Relaxed structures: P21/m Ir4Si5(10-1) on Fm-3m Cu(110)

1 cell of Ir4Si5(10-1) on 5 of Cu(110), with [010] along [001]; the film is strained by −0.8% and −1.2% in the plane and +0.9% along its normal. The learned potential PET-MAD placed the film on the substrate, for up to three pairs of terminations. DFT then relaxed up to 6 Å on each side of the interface, with the rest of the substrate held and the rest of the film rigid, and the same atoms of each slab alone.

The interface (50 Cu, 24 Ir and 30 Si atoms), relaxed in r2SCAN+rVV10:
104
Lattice="0 3.5694 0 -12.6197 0 0 0 0 43.2" pbc="T T F"
Cu -11.354 1.783 7.242
Cu -8.83 1.783 7.242
Cu -6.306 1.783 7.242
Cu -3.782 1.783 7.242
Cu -1.258 1.783 7.242
Cu -12.616 3.568 8.377
Cu -10.092 3.568 8.377
Cu -7.568 3.568 8.377
Cu -5.044 3.568 8.377
Cu -2.52 3.568 8.377
Cu -11.353 1.785 9.675
Cu -8.829 1.785 9.675
Cu -6.305 1.785 9.675
Cu -3.781 1.785 9.675
Cu -1.257 1.785 9.675
Cu -12.618 0 10.91
Cu -10.094 0 10.91
Cu -7.57 0 10.91
Cu -5.046 0 10.91
Cu -2.523 0 10.91
Cu -11.358 1.785 12.148
Cu -8.834 1.785 12.148
Cu -6.31 1.785 12.148
Cu -3.786 1.785 12.148
Cu -1.262 1.785 12.148
Cu -10.109 0 13.325
Cu -7.53 0 13.35
Cu -0.036 0 13.444
Cu -5 0 13.476
Cu -2.526 0 13.484
Cu -8.809 1.785 14.524
Cu -11.405 1.784 14.636
Cu -6.226 1.784 14.69
Cu -3.758 1.784 14.815
Cu -1.275 1.784 14.793
Cu -10.111 3.569 15.697
Cu -7.505 3.569 15.74
Cu -0.019 3.569 16.034
Cu -4.984 3.569 16.136
Cu -2.51 3.569 16.11
Cu -8.794 1.784 16.904
Cu -11.397 1.784 17.15
Cu -6.21 1.784 17.276
Cu -3.753 1.784 17.522
Cu -1.209 1.784 17.453
Cu -10.059 3.569 18
Cu -7.574 3.569 18.074
Cu -2.465 3.568 18.643
Cu -5.085 0 18.834
Cu -12.482 3.568 18.793
Si -8.731 1.784 19.358
Si -3.957 1.785 20.183
Si -11.704 1.783 20.317
Ir -1.5 1.784 20.329
Ir -10.1 3.567 20.412
Ir -7.26 0 20.48
Ir -4.758 0 21.583
Si -2.372 3.568 21.64
Si -6.672 1.785 21.919
Si -8.729 0 22.349
Ir -10.753 1.782 22.549
Si -0.63 1.783 22.565
Si -11.695 3.567 23.599
Si -3.787 0.002 23.833
Ir -8.223 1.785 23.833
Ir -5.407 1.786 23.983
Ir -1.422 3.569 24.055
Si -6.847 0.002 24.936
Si -10.332 1.782 24.986
Ir -3.196 1.794 25.923
Si -0.798 1.777 25.939
Ir -11.751 3.564 25.912
Ir -8.94 0.002 26.115
Si -5.551 1.792 26.347
Si -4.013 0.006 27.41
Ir -6.453 0.006 27.462
Si -8.445 1.775 27.634
Si -10.463 3.562 27.993
Ir -12.45 1.752 28.157
Si -2.274 1.766 28.213
Si -0.735 3.539 29.273
Ir -9.965 1.772 29.511
Ir -7.153 1.774 29.707
Si -5.491 3.567 29.681
Ir -3.091 3.557 29.697
Si -8.572 3.554 30.63
Si -12.051 1.785 30.675
Ir -4.885 1.777 31.522
Si -2.498 1.779 31.642
Ir -0.839 3.566 31.599
Ir -10.668 3.562 31.853
Si -7.242 1.776 32.024
Si -5.688 3.561 32.99
Ir -8.17 3.561 33.121
Si -10.149 1.778 33.363
Si -12.243 3.563 33.725
Si -3.848 1.778 33.828
Ir -1.426 1.778 33.846
Ir -4.688 3.562 35.076
Si -2.319 3.564 35.057
Ir -11.641 1.776 35.206
Si -7.085 0.002 35.325
Ir -8.797 1.783 35.331
Si -10.185 3.563 36.026

The strained slab of P21/m Ir4Si5(10-1) alone (24 Ir and 30 Si atoms), relaxed in r2SCAN+rVV10:
54
Lattice="0 3.5694 0 -12.6197 0 0 0 0 30.24" pbc="T T F"
Si -8.652 1.782 6.903
Si -11.753 1.781 7.634
Ir -10.045 3.565 7.597
Ir -7.239 3.567 7.715
Ir -1.508 1.782 7.808
Si -3.893 1.783 7.855
Ir -4.786 3.567 9.02
Si -2.369 3.567 9.06
Si -6.634 1.782 9.212
Si -8.734 3.567 9.582
Ir -10.713 1.78 9.822
Si -0.564 1.781 9.933
Si -11.64 3.564 10.913
Ir -8.209 1.783 11.072
Si -3.772 0 11.257
Ir -5.417 1.784 11.321
Ir -1.38 3.567 11.381
Si -6.827 0 12.251
Si -10.287 1.78 12.309
Ir -3.163 1.791 13.236
Ir -11.718 3.562 13.224
Si -0.765 1.774 13.252
Ir -8.907 3.568 13.427
Si -5.518 1.79 13.659
Si -3.979 0.004 14.722
Ir -6.42 0.003 14.774
Si -8.412 1.772 14.946
Si -10.43 3.56 15.305
Ir -12.417 1.749 15.47
Si -2.241 1.764 15.525
Si -0.702 3.536 16.585
Ir -9.931 1.769 16.823
Ir -7.12 1.772 17.02
Si -5.458 3.565 16.993
Ir -3.058 3.554 17.009
Si -8.539 3.552 17.942
Si -12.018 1.782 17.987
Ir -4.851 1.775 18.835
Ir -0.806 3.563 18.911
Si -2.464 1.776 18.954
Ir -10.635 3.559 19.165
Si -7.209 1.774 19.337
Si -5.654 3.558 20.302
Ir -8.137 3.558 20.434
Si -10.116 1.775 20.675
Si -12.21 3.56 21.037
Si -3.814 1.775 21.14
Ir -1.393 1.776 21.158
Ir -4.655 3.559 22.388
Si -2.286 3.561 22.37
Ir -11.608 1.773 22.518
Ir -8.764 1.78 22.643
Si -7.051 3.568 22.637
Si -10.152 3.561 23.338

The interface (50 Cu, 24 Ir and 30 Si atoms), relaxed in r2SCAN+rVV10:
104
Lattice="0 3.5694 0 -12.6197 0 0 0 0 43.2" pbc="T T F"
Cu -11.354 1.783 7.289
Cu -8.83 1.783 7.289
Cu -6.306 1.783 7.289
Cu -3.782 1.783 7.289
Cu -1.258 1.783 7.289
Cu -12.616 3.568 8.424
Cu -10.092 3.568 8.424
Cu -7.568 3.568 8.424
Cu -5.044 3.568 8.424
Cu -2.52 3.568 8.424
Cu -11.353 1.785 9.722
Cu -8.829 1.785 9.722
Cu -6.305 1.785 9.722
Cu -3.781 1.785 9.722
Cu -1.257 1.785 9.722
Cu -12.618 0 10.957
Cu -10.094 0 10.957
Cu -7.57 0 10.957
Cu -5.046 0 10.957
Cu -2.523 0 10.957
Cu -11.358 1.785 12.195
Cu -8.834 1.785 12.195
Cu -6.31 1.785 12.195
Cu -3.786 1.785 12.195
Cu -1.262 1.785 12.195
Cu -12.588 0 13.306
Cu -2.575 0 13.401
Cu -7.587 0 13.549
Cu -5.086 3.569 13.507
Cu -10.063 0 13.575
Cu -1.318 1.784 14.55
Cu -3.841 1.784 14.73
Cu -11.28 1.784 14.789
Cu -6.326 1.784 14.816
Cu -8.83 1.784 14.93
Cu -0.034 3.569 15.562
Cu -2.544 3.568 15.857
Cu -5.011 3.568 16.109
Cu -7.535 3.569 16.17
Cu -10.132 3.568 16.344
Cu -1.173 1.783 16.922
Cu -3.683 1.783 17.314
Cu -6.141 1.784 17.395
Cu -8.596 1.784 17.578
Cu -12.475 3.567 17.753
Cu -10.898 1.783 18.124
Cu -2.28 3.567 18.294
Cu -7.155 3.569 18.727
Cu -4.755 3.567 18.777
Cu -9.399 3.568 19.281
Ir -0.758 1.781 19.633
Si -11.63 3.568 19.739
Si -3.398 1.782 19.765
Si -1.762 3.566 20.753
Ir -10.807 1.784 20.935
Si -6.315 3.569 20.941
Ir -7.988 1.784 21.006
Ir -4.016 3.567 21.437
Si -9.353 0 21.999
Si -0.274 1.782 22.132
Ir -5.76 1.785 23.081
Si -3.353 1.779 23.06
Ir -1.63 3.564 23.065
Ir -11.454 0.001 23.177
Si -8.068 1.787 23.37
Ir -8.984 0.003 24.508
Si -6.56 0 24.503
Si -10.98 1.786 24.714
Si -0.376 0.008 25.088
Si -4.806 1.782 25.308
Ir -2.362 1.767 25.253
Si -3.267 3.554 26.368
Ir -12.497 1.787 26.607
Si -8.024 0.013 26.776
Ir -5.624 0.003 26.792
Ir -9.685 1.79 26.803
Si -11.104 0 27.726
Si -1.964 1.8 27.771
Ir -3.38 0.01 28.694
Ir -7.445 1.809 28.706
Si -5.047 1.792 28.721
Ir -0.57 0.017 28.897
Si -9.8 1.808 29.129
Ir -10.703 0.021 30.244
Si -8.262 0.022 30.192
Si -0.075 1.79 30.416
Si -2.095 0.013 30.787
Ir -4.052 1.797 30.948
Si -6.49 1.804 30.986
Si -4.955 0.014 32.07
Ir -1.616 1.798 32.331
Si -9.734 0.021 32.449
Ir -7.31 0.02 32.403
Ir -11.46 1.804 32.449
Si -0.21 0.017 33.431
Si -3.64 1.802 33.61
Ir -9.074 1.805 34.089
Ir -5.047 0.016 34.342
Si -6.744 1.802 34.34
Ir -2.23 0.015 34.711
Si -11.343 1.807 34.778
Si -9.776 0.022 35.596
Ir -12.26 0.023 35.879
Si -1.473 1.799 35.995

The strained slab of P21/m Ir4Si5(10-1) alone (24 Ir and 30 Si atoms), relaxed in r2SCAN+rVV10:
54
Lattice="0 3.5694 0 -12.6197 0 0 0 0 30.24" pbc="T T F"
Si -11.557 3.564 6.848
Ir -0.816 1.777 7.003
Si -3.288 1.777 7.294
Ir -10.848 1.78 8.141
Si -1.718 3.561 8.072
Ir -8.034 1.78 8.507
Si -6.364 3.565 8.457
Ir -4.011 3.562 8.741
Si -9.429 3.565 9.255
Si -0.237 1.778 9.434
Si -3.351 1.775 10.426
Ir -1.625 3.559 10.402
Ir -5.757 1.78 10.48
Ir -11.459 3.566 10.526
Si -8.117 1.783 10.775
Ir -9.008 3.568 11.905
Si -6.586 3.565 11.894
Si -10.978 1.782 12.071
Si -0.383 0.003 12.457
Ir -2.369 1.762 12.622
Si -4.814 1.777 12.678
Si -3.274 3.549 13.737
Ir -12.504 1.782 13.976
Si -8.031 0.008 14.146
Ir -9.692 1.785 14.172
Ir -5.631 3.567 14.162
Si -1.97 1.795 15.14
Si -11.111 3.565 15.095
Ir -3.387 0.005 16.063
Ir -7.452 1.804 16.075
Si -5.054 1.787 16.091
Ir -0.577 0.012 16.266
Si -9.807 1.803 16.498
Ir -10.71 0.016 17.613
Si -8.269 0.017 17.561
Si -0.082 1.785 17.785
Si -2.102 0.008 18.156
Ir -4.059 1.792 18.318
Si -6.498 1.799 18.356
Si -4.962 0.009 19.439
Ir -1.623 1.793 19.701
Si -9.741 0.016 19.818
Ir -7.317 0.015 19.772
Ir -11.467 1.799 19.818
Si -0.216 0.012 20.8
Si -3.647 1.797 20.979
Ir -9.081 1.8 21.458
Ir -5.054 0.011 21.711
Si -6.75 1.797 21.709
Ir -2.237 0.01 22.08
Si -11.35 1.802 22.147
Si -9.783 0.017 22.965
Ir -12.267 0.018 23.248
Si -1.48 1.794 23.364
